Relaxed surfaces of Mg2SnSiP4 (I-4)

Miller indices refer to the conventional cell with roughly a = 5.8 Å, c = 10.8 Å. A slab's termination, or an adsorbate's site, needn't be the most stable one. Unless it was free, the lattice is the bulk crystal's, which may come from another functional.

A (110) slab (6 Mg, 12 P, 3 Si and 3 Sn atoms), relaxed in r2SCAN+rVV10 with the first 8 atoms held:
24
Lattice="6.7953 0 0 -1.8624 6.5351 0 0 0 24.7404" pbc="T T F"
P 0.077 2.514 11.254
Mg 0 0 11.434
Sn 2.466 3.268 11.434
P 2.537 5.772 11.614
Si 3.398 0 13.481
P 3.518 2.249 13.475
Mg -0.931 3.268 13.481
P -0.594 5.803 13.486
P 2.386 5.879 6.956
P -0.084 2.556 7.404
Mg 2.268 3.493 7.628
Sn 6.364 0.101 7.734
P -0.766 5.517 9.346
Mg 1.576 6.531 9.326
P 3.744 2.53 9.403
Si -0.912 3.256 9.357
P 2.561 5.747 15.311
Sn 6.786 0.02 15.541
Mg 2.568 3.245 15.643
P 0.126 2.534 15.733
Si 5.443 3.425 17.117
Mg 3.178 0.172 17.265
P -0.981 5.553 17.669
P 3.637 2.602 17.877

A (100) slab (8 Mg, 16 P, 4 Si and 4 Sn atoms), relaxed in r2SCAN+rVV10:
32
Lattice="5.7897 0 0 0 10.8472 0 0 0 26.1619" pbc="T T F"
P 3.567 0.619 7.235
P 2.062 9.932 7.503
Mg 5.61 10.758 8.561
Sn 5.224 6.07 8.735
Mg 3.062 2.334 8.94
Si 2.597 8.586 9.102
P 1.593 6.771 9.906
P 4.551 4.005 10.166
P 4.358 9.27 10.225
P 1.168 1.397 10.289
Sn 2.915 0.02 11.594
Si 5.755 2.747 11.627
Mg 2.926 5.378 11.599
Mg 0.161 8.004 11.72
P 1.279 4.006 12.946
P 4.444 1.463 12.956
P 4.24 6.887 13.206
P 1.616 9.43 13.216
Mg 2.734 2.58 14.442
Si 2.929 8.171 14.535
Sn 5.77 5.444 14.568
Mg 5.758 10.801 14.563
P 4.326 3.846 15.937
P 1.727 6.82 15.873
P 4.133 9.428 15.996
P 1.302 1.347 16.256
Si 0.297 3.162 17.06
Mg 5.623 7.757 17.222
Sn 3.461 0.646 17.427
Mg 3.075 5.335 17.601
P 0.833 4.508 18.659
P 5.117 6.043 18.927

A (102) slab (12 Mg, 24 P, 6 Si and 6 Sn atoms), relaxed in r2SCAN+rVV10 with the first 16 atoms held:
48
Lattice="5.7897 0 0 0 15.8664 0 0 0 24.5309" pbc="T T F"
P 4.211 5.456 11.118
Mg 0 3.449 11.273
Mg 0 7.416 11.273
P 4.465 9.561 11.254
Si 0 11.382 11.273
P 4.474 13.209 11.287
Sn 0 15.349 11.273
P 4.219 1.436 11.434
P 1.316 11.277 13.097
P 1.571 15.382 13.233
Si 2.895 1.337 13.252
P 1.579 3.164 13.266
Sn 2.895 5.303 13.252
Mg 2.895 9.27 13.252
Mg 2.895 13.236 13.252
P 1.324 7.257 13.413
P 4.068 9.671 6.974
P 4.435 1.52 7.116
P 4.278 13.855 7.076
P 4.04 5.592 7.337
Mg 5.444 7.713 7.63
Mg 5.412 11.643 7.618
Sn 5.47 3.645 7.843
Si 5.371 15.504 7.805
Mg 2.935 1.576 9.222
Sn 2.986 9.555 9.176
Mg 2.914 13.48 9.224
P 1.333 15.517 9.155
P 1.639 3.726 9.312
Si 2.895 5.625 9.276
P 1.577 7.429 9.278
P 1.351 11.488 9.458
P 4.267 1.237 15.034
P 4.476 5.33 15.241
P 4.449 8.93 15.249
Sn 5.771 11.029 15.233
Si 0.078 7.137 15.342
Mg 0.012 15.108 15.262
Mg 0.077 3.22 15.356
P 4.291 13.086 15.38
Si 2.522 13.022 16.634
Sn 2.509 1.143 16.788
Mg 2.528 5.135 16.894
Mg 2.553 8.936 16.884
P 1.014 7.059 17.316
P 1.47 11.225 17.269
P 1.491 14.795 17.391
P 1.307 3.013 17.611

A (101) slab (12 Mg, 24 P, 6 Si and 6 Sn atoms), relaxed in r2SCAN+rVV10 with the first 22 atoms held:
48
Lattice="6.7953 0 0 -1.8624 10.4761 0 0 0 29.643" pbc="T T F"
Mg 4.329 1.161 11.784
Mg 0 6.399 11.784
P 3.278 3.401 12.268
P -1.051 8.639 12.268
Mg 0.931 2.761 13.06
Mg 3.398 7.999 13.06
P -0.077 4.972 13.86
P 2.389 10.21 13.86
Sn 4.329 4.361 14.337
Sn 0 9.599 14.337
P 0.594 1.175 15.039
P 3.061 6.413 15.039
Si 5.26 0.723 15.614
Si 0.931 5.961 15.614
P 4.259 2.658 16.183
P -0.07 7.896 16.183
Mg 1.862 2.323 16.891
Mg 4.329 7.561 16.891
P 0.811 4.563 17.375
P 3.278 9.801 17.375
Mg 5.26 3.923 18.168
Mg 0.931 9.161 18.168
P 1.807 6.233 7.575
Mg -0.571 6.943 8.4
Mg 3.621 2.165 8.524
P 4.935 9.127 8.573
P 2.066 4.308 8.729
Sn -0.337 3.048 9.021
Sn 2.64 8.208 9.169
P 1.236 10.413 9.756
P 5.435 5.192 9.999
Si -0.946 10.023 10.44
Si 3.31 4.931 10.617
P -0.003 1.516 11.051
P 2.369 6.825 11.222
P 1.597 0.83 18.944
P 4.388 6.183 18.995
Sn 1.933 5.608 19.378
Sn 5.984 0.246 19.553
Si 2.523 2.309 20.209
P 4.718 2.376 20.203
P 0.773 7.654 20.296
Si 5.358 7.243 20.846
P 1.567 3.93 21.268
P 4.485 9.221 21.485
Mg 5.776 4.201 21.592
Mg 2.753 7.46 21.979
P 4.862 6.186 22.698

A (103) slab (16 Mg, 32 P, 8 Si and 8 Sn atoms), relaxed in r2SCAN+rVV10 with the first 22 atoms held:
64
Lattice="10.6403 0 0 3.1503 11.1426 0 0 0 26.5872" pbc="T T F"
P 4.137 0.471 11.229
P 5.712 6.042 11.229
Mg 7.104 4.008 11.76
Mg 8.679 9.579 11.76
P 9.494 4.709 12.156
P 11.069 10.28 12.156
Si 10.849 2.949 12.527
Si 12.424 8.521 12.527
P 2.289 3.729 12.893
P 3.865 9.3 12.893
Sn 3.954 1.89 13.294
Sn 5.529 7.462 13.294
P 6.196 2.889 13.829
P 7.771 8.46 13.829
Mg 7.699 0.832 14.06
Mg 9.274 6.403 14.06
P 10.052 1.807 14.296
P 11.627 7.378 14.296
Mg 2.379 5.344 14.827
Mg 3.954 10.915 14.827
P 3.193 0.473 15.223
P 4.768 6.045 15.223
P 5.018 0.392 7.69
Sn 2.578 0.069 7.982
P 10.361 4.765 7.966
P 5.611 5.207 7.967
P 11.991 10.388 7.965
Mg 7.934 4.046 8.24
Mg 9.639 9.612 8.305
Mg 1.368 3.039 8.754
Mg 2.638 8.537 8.885
P 5.115 8.918 8.904
P 4.097 3.775 8.984
Si 6.324 7.027 9.357
Si 5.074 1.733 9.47
P 8.453 7.845 9.74
P 7.166 2.328 9.936
Sn 8.791 0.439 10.11
Sn 10.187 6.014 10.077
P 11.017 1.574 10.744
P 12.427 7.083 10.773
Mg 3.379 5.112 11.016
Mg 4.93 10.59 10.977
Si 6.037 4.303 15.604
Si 7.725 9.829 15.586
P 8.129 5.103 16.048
P 9.791 10.684 16.078
Sn 9.656 3.166 16.35
Sn 11.51 8.794 16.38
P 1.353 3.973 16.689
P 3.195 9.619 16.952
Mg 2.959 2.144 17.118
Mg 4.796 7.542 17.251
P 5.022 3.579 17.541
P 7.064 8.697 17.459
Mg 8.85 6.872 17.679
Mg 6.588 1.367 17.915
Si 1.97 5.577 17.973
Si 10.712 0.295 18.149
P 9.098 1.782 18.397
P 11.245 7.272 18.463
P 4.1 5.377 18.623
Sn 7.233 10.846 18.814
P 1.888 0.916 19.179

A (211) slab (10 Mg, 20 P, 5 Si and 5 Sn atoms), relaxed in r2SCAN+rVV10 with the first 14 atoms held:
40
Lattice="6.7953 0 0 -0.6041 10.6231 0 0 0 26.5594" pbc="T T F"
P 1.933 2.211 11.066
Si 2.794 8.257 11.567
P 0.664 8.934 11.844
Sn 1.862 4.453 12.197
P 6.268 5.079 12.653
Mg 0.931 0.649 12.827
P 5.38 1.587 13.224
Mg 6.191 7.468 13.456
P 3.795 8.241 13.584
Si 5.26 3.664 14.086
P 3.13 4.341 14.363
Sn 3.725 10.483 14.715
P 1.939 0.486 15.172
Mg 2.794 6.679 15.345
Sn 4.466 4.044 7.18
P 1.949 3.468 7.516
P 0.988 0.174 8.039
Mg 3.412 0.678 8.424
P 6.067 6.713 8.415
Mg 1.494 5.713 8.612
Si 0.846 2.182 9.018
P 5.419 2.719 9.191
Sn 6.267 8.934 9.566
P 3.874 9.674 10.161
Mg 5.264 5.212 10.272
P 2.923 6.172 10.705
Mg 4.333 1.428 11.05
P 0.479 7.664 15.577
Mg 1.907 2.885 16.06
P 6.305 3.663 16.107
Si 0.352 9.584 16.667
P 5.011 10.515 16.957
Sn 6.321 5.962 17.067
Mg 4.852 2.319 17.598
P 4.04 6.734 17.616
Mg 3.432 9.042 18.181
Si 2.625 5.315 18.402
P 2.634 3.186 18.547
P 1.028 8.89 18.818
P 0.885 6.637 19.113
